Relaxed structures: Im-3m Li(110) on P6/mmm SrAg5(10-10)

12 cells of Li(110) on 4 of SrAg5(10-10), with [1-15] along [0001]; the film is strained by +2.9% and −1.6% in the plane and −1.1% along its normal. The learned potential PET-MAD placed the film on the substrate, for up to three pairs of terminations. DFT then relaxed up to 6 Å on each side of the interface, with the rest of the substrate held and the rest of the film rigid, and the same atoms of each slab alone.

The interface (Ag60Li60Sr12), relaxed in r2SCAN+rVV10:
132
Lattice="-9.0961 0 0 -4.548 -11.3937 0 0 0 38.4" pbc="T T F"
Ag -11.375 -11.392 7.222
Ag -6.827 -11.392 7.222
Ag -6.827 -5.696 7.222
Ag -2.279 -5.696 7.222
Sr -9.096 -8.544 7.282
Sr -4.548 -8.544 7.282
Sr -9.096 -2.847 7.282
Sr -4.548 -2.847 7.282
Ag -9.102 -11.391 8.854
Ag -4.554 -11.391 8.854
Ag -9.102 -5.694 8.854
Ag -4.554 -5.694 8.854
Ag -11.372 -9.964 9.646
Ag -6.824 -9.964 9.646
Ag -11.372 -7.13 9.646
Ag -6.823 -7.13 9.646
Ag -6.824 -4.268 9.646
Ag -2.276 -4.268 9.646
Ag -6.823 -1.433 9.646
Ag -2.275 -1.433 9.646
Ag -9.098 -8.546 10.491
Ag -4.55 -8.546 10.491
Ag -9.098 -2.849 10.491
Ag -4.55 -2.849 10.491
Ag -11.37 -8.545 12.108
Ag -6.822 -8.545 12.108
Sr -9.096 -5.697 12.108
Sr -4.548 -5.697 12.108
Ag -6.822 -2.848 12.108
Ag -2.274 -2.848 12.108
Sr -4.548 0 12.108
Sr 0 0 12.108
Ag -9.096 -8.545 13.753
Ag -4.548 -8.545 13.753
Ag -9.096 -2.848 13.753
Ag -4.548 -2.848 13.753
Ag -11.37 -9.97 14.575
Ag -6.822 -9.97 14.575
Ag -11.37 -7.121 14.575
Ag -6.822 -7.121 14.575
Ag -6.822 -4.273 14.575
Ag -2.274 -4.273 14.575
Ag -6.822 -1.424 14.575
Ag -2.274 -1.424 14.575
Ag -9.096 -5.697 15.397
Ag -4.548 -5.697 15.397
Ag -4.548 0 15.397
Ag 0 0 15.397
Sr -4.545 -8.598 16.977
Ag -11.323 -5.67 16.952
Ag -6.868 -5.671 16.965
Ag -11.361 -11.384 17.103
Sr -9.09 -8.612 17.082
Sr -9.093 -2.807 17.123
Sr -4.577 -2.803 17.062
Ag -2.275 -0.006 17.065
Ag -4.546 -5.751 18.46
Ag -9.089 -5.714 18.719
Ag -4.545 -11.226 18.871
Ag -4.54 -0.126 18.939
Ag -11.414 -7.163 19.257
Ag -6.741 -7.148 19.31
Ag -2.436 -4.253 19.335
Ag -6.688 -4.275 19.381
Ag -2.127 -1.523 19.447
Ag -6.905 -9.917 19.482
Ag -7.022 -1.508 19.519
Ag -11.236 -9.953 19.636
Ag -4.526 -8.5 20.178
Ag -9.073 -8.197 20.302
Ag -4.574 -2.686 20.404
Ag -9.112 -3.476 20.467
Li -4.609 -5.617 21.201
Li -10.412 -5.649 21.319
Li -7.831 -5.933 21.436
Li -9.243 -1.201 21.439
Li -5.74 -0.489 21.573
Li -2.87 -0.149 21.607
Li -12.774 -10.318 21.825
Li -6.539 -8.504 21.784
Li -11.529 -7.992 21.757
Li -6.841 -3.165 21.789
Li -2.426 -3.101 21.785
Li -9.279 -9.451 22.37
Li -8.994 -3.915 23.65
Li -4.891 -2.861 23.786
Li -4.358 -7.732 23.922
Li -9.779 -6.875 24.015
Li -2.99 -5.074 24.05
Li -5.457 -10.569 24.065
Li -6.462 -5.597 24.081
Li -7.549 -1.142 24.089
Li -1.848 -1.88 24.241
Li -11.19 -9.69 24.321
Li -4.179 -0.07 24.29
Li -7.542 -8.553 24.392
Li -7.03 -11.022 26.553
Li -12.716 -10.072 26.553
Li -9.305 -9.123 26.553
Li -5.894 -8.173 26.553
Li -11.579 -7.224 26.553
Li -8.168 -6.274 26.553
Li -4.756 -5.325 26.553
Li -10.441 -4.375 26.553
Li -7.03 -3.426 26.553
Li -3.62 -2.476 26.553
Li -9.305 -1.527 26.553
Li -5.894 -0.577 26.553
Li -5.321 -10.558 28.948
Li -11.006 -9.609 28.948
Li -7.595 -8.659 28.948
Li -4.184 -7.71 28.948
Li -9.869 -6.76 28.948
Li -6.458 -5.811 28.948
Li -3.047 -4.861 28.948
Li -8.732 -3.912 28.948
Li -5.321 -2.962 28.948
Li -1.91 -2.013 28.948
Li -7.595 -1.063 28.948
Li -4.184 -0.114 28.948
Li -7.031 -11.022 31.29
Li -12.716 -10.072 31.29
Li -9.305 -9.123 31.29
Li -5.894 -8.173 31.29
Li -11.579 -7.224 31.29
Li -8.168 -6.274 31.29
Li -4.757 -5.325 31.29
Li -10.442 -4.375 31.29
Li -7.031 -3.426 31.29
Li -3.62 -2.476 31.29
Li -9.305 -1.527 31.29
Li -5.894 -0.578 31.29

The strained slab of Im-3m Li(110) alone (Li60), relaxed in r2SCAN+rVV10:
60
Lattice="-9.0961 0 0 -4.548 -11.3937 0 0 0 23.04" pbc="T T F"
Li -7.024 -11.022 6.787
Li -12.709 -10.072 6.787
Li -9.298 -9.123 6.787
Li -5.887 -8.173 6.787
Li -11.572 -7.224 6.787
Li -8.161 -6.274 6.787
Li -4.75 -5.325 6.787
Li -10.435 -4.375 6.787
Li -7.024 -3.426 6.787
Li -3.613 -2.476 6.787
Li -9.298 -1.527 6.787
Li -5.887 -0.578 6.787
Li -5.315 -10.556 9.126
Li -11 -9.607 9.126
Li -7.589 -8.657 9.126
Li -4.178 -7.708 9.126
Li -9.863 -6.758 9.126
Li -6.452 -5.809 9.126
Li -3.041 -4.859 9.126
Li -8.726 -3.91 9.126
Li -5.315 -2.96 9.126
Li -1.904 -2.011 9.126
Li -7.589 -1.061 9.126
Li -4.178 -0.112 9.126
Li -7.023 -11.023 11.517
Li -12.708 -10.074 11.517
Li -9.297 -9.124 11.517
Li -5.886 -8.175 11.517
Li -11.571 -7.225 11.517
Li -8.16 -6.276 11.517
Li -4.749 -5.326 11.517
Li -10.434 -4.377 11.517
Li -7.023 -3.427 11.517
Li -3.612 -2.478 11.517
Li -9.297 -1.528 11.517
Li -5.886 -0.579 11.517
Li -5.313 -10.56 13.912
Li -10.998 -9.61 13.912
Li -7.587 -8.661 13.912
Li -4.176 -7.711 13.912
Li -9.861 -6.762 13.912
Li -6.45 -5.812 13.912
Li -3.039 -4.863 13.912
Li -8.724 -3.913 13.912
Li -5.313 -2.964 13.912
Li -1.902 -2.014 13.912
Li -7.587 -1.065 13.912
Li -4.176 -0.115 13.912
Li -7.023 -11.023 16.253
Li -12.708 -10.074 16.253
Li -9.297 -9.124 16.253
Li -5.886 -8.175 16.253
Li -11.571 -7.225 16.253
Li -8.16 -6.276 16.253
Li -4.749 -5.326 16.253
Li -10.434 -4.377 16.253
Li -7.023 -3.427 16.253
Li -3.612 -2.478 16.253
Li -9.297 -1.528 16.253
Li -5.886 -0.579 16.253

The interface (Ag60Li60Sr12), relaxed in r2SCAN+rVV10:
132
Lattice="-9.0961 0 0 -4.548 -11.3937 0 0 0 38.4" pbc="T T F"
Ag -9.101 -5.696 6.792
Ag -4.553 -5.696 6.792
Ag -4.553 0.001 6.792
Ag -0.005 0.001 6.792
Ag -11.374 -10.008 7.527
Ag -6.826 -10.008 7.527
Ag -11.374 -7.079 7.528
Ag -6.826 -7.079 7.528
Ag -6.826 -4.311 7.527
Ag -2.278 -4.311 7.527
Ag -6.826 -1.382 7.528
Ag -2.278 -1.382 7.528
Ag -9.1 -8.542 8.143
Ag -4.552 -8.542 8.143
Ag -9.1 -2.846 8.143
Ag -4.552 -2.846 8.143
Ag -11.371 -8.544 9.907
Ag -6.823 -8.544 9.907
Sr -9.099 -5.696 9.91
Sr -4.551 -5.696 9.91
Ag -6.823 -2.847 9.907
Ag -2.275 -2.847 9.907
Sr -4.551 0.001 9.91
Sr -0.003 0.001 9.91
Ag -9.096 -8.545 11.529
Ag -4.548 -8.545 11.529
Ag -9.096 -2.848 11.529
Ag -4.548 -2.848 11.529
Ag -11.37 -9.97 12.351
Ag -6.822 -9.97 12.351
Ag -11.37 -7.121 12.351
Ag -6.822 -7.121 12.351
Ag -6.822 -4.273 12.351
Ag -2.274 -4.273 12.351
Ag -6.822 -1.424 12.351
Ag -2.274 -1.424 12.351
Ag -9.096 -5.697 13.174
Ag -4.548 -5.697 13.174
Ag -4.548 0 13.174
Ag 0 0 13.174
Sr -9.096 -8.545 14.818
Sr -4.548 -8.545 14.818
Ag -6.822 -5.697 14.818
Ag -2.274 -5.697 14.818
Sr -9.096 -2.848 14.818
Sr -4.548 -2.848 14.818
Ag -6.822 0 14.818
Ag -2.274 0 14.818
Ag -4.55 -11.382 16.407
Ag -9.1 -5.694 16.404
Ag -4.548 -5.698 16.36
Ag -4.549 -0.005 16.438
Ag -11.36 -9.975 17.322
Ag -6.815 -9.982 17.315
Ag -11.372 -7.125 17.279
Ag -6.8 -7.136 17.265
Ag -6.827 -4.271 17.266
Ag -2.3 -4.278 17.292
Ag -6.852 -1.413 17.305
Ag -2.27 -1.427 17.3
Ag -9.073 -8.548 18.112
Ag -9.12 -2.889 18.11
Ag -4.581 -2.804 18.085
Ag -4.528 -8.595 18.169
Sr -4.596 -5.693 19.484
Sr -9.034 -5.692 19.578
Sr -9.107 -0.106 19.598
Sr -9.095 -11.371 19.662
Ag -11.287 -8.418 19.848
Ag -6.83 -2.898 19.826
Ag -2.388 -2.882 19.824
Ag -6.805 -8.478 19.854
Li -4.392 -8.514 21.425
Li -9.023 -8.318 21.67
Li -9.752 -3.163 21.808
Li -4.286 -3.671 21.916
Li -11.359 -6.404 22.06
Li -11.296 -9.865 22.217
Li -6.709 -9.914 22.212
Li -6.515 -6.876 22.198
Li -7.149 -4.13 22.157
Li -6.416 -1.499 22.173
Li -2.817 -1.414 22.223
Li -9.038 -0.446 22.804
Li -9.148 -5.702 24.084
Li -8.772 -10.634 24.155
Li -4.074 -6.604 24.285
Li -4.778 -9.444 24.447
Li -2.47 -3.909 24.359
Li -10.679 -8.293 24.564
Li -7.341 -7.957 24.636
Li -6.143 -4.822 24.628
Li -8.404 -2.746 24.577
Li -4.92 -2.127 24.59
Li -7.106 -0.001 24.734
Li -1.755 -0.8 24.774
Li -10.097 -10.938 26.964
Li -6.686 -9.988 26.964
Li -12.371 -9.039 26.964
Li -8.96 -8.089 26.964
Li -5.549 -7.14 26.964
Li -11.234 -6.19 26.964
Li -7.823 -5.241 26.964
Li -4.412 -4.292 26.964
Li -10.097 -3.342 26.964
Li -6.686 -2.393 26.964
Li -3.275 -1.443 26.964
Li -8.96 -0.494 26.964
Li -8.388 -10.474 29.359
Li -4.977 -9.525 29.359
Li -10.662 -8.575 29.359
Li -7.251 -7.626 29.359
Li -3.84 -6.676 29.359
Li -9.525 -5.727 29.359
Li -6.114 -4.777 29.359
Li -2.703 -3.828 29.359
Li -8.388 -2.878 29.359
Li -4.977 -1.929 29.359
Li -1.566 -0.98 29.359
Li -7.251 -0.03 29.359
Li -10.098 -10.938 31.7
Li -6.687 -9.988 31.7
Li -12.372 -9.039 31.7
Li -8.961 -8.089 31.7
Li -5.55 -7.14 31.7
Li -11.235 -6.191 31.7
Li -7.824 -5.241 31.7
Li -4.413 -4.292 31.7
Li -10.098 -3.342 31.7
Li -6.687 -2.393 31.7
Li -3.276 -1.443 31.7
Li -8.961 -0.494 31.7
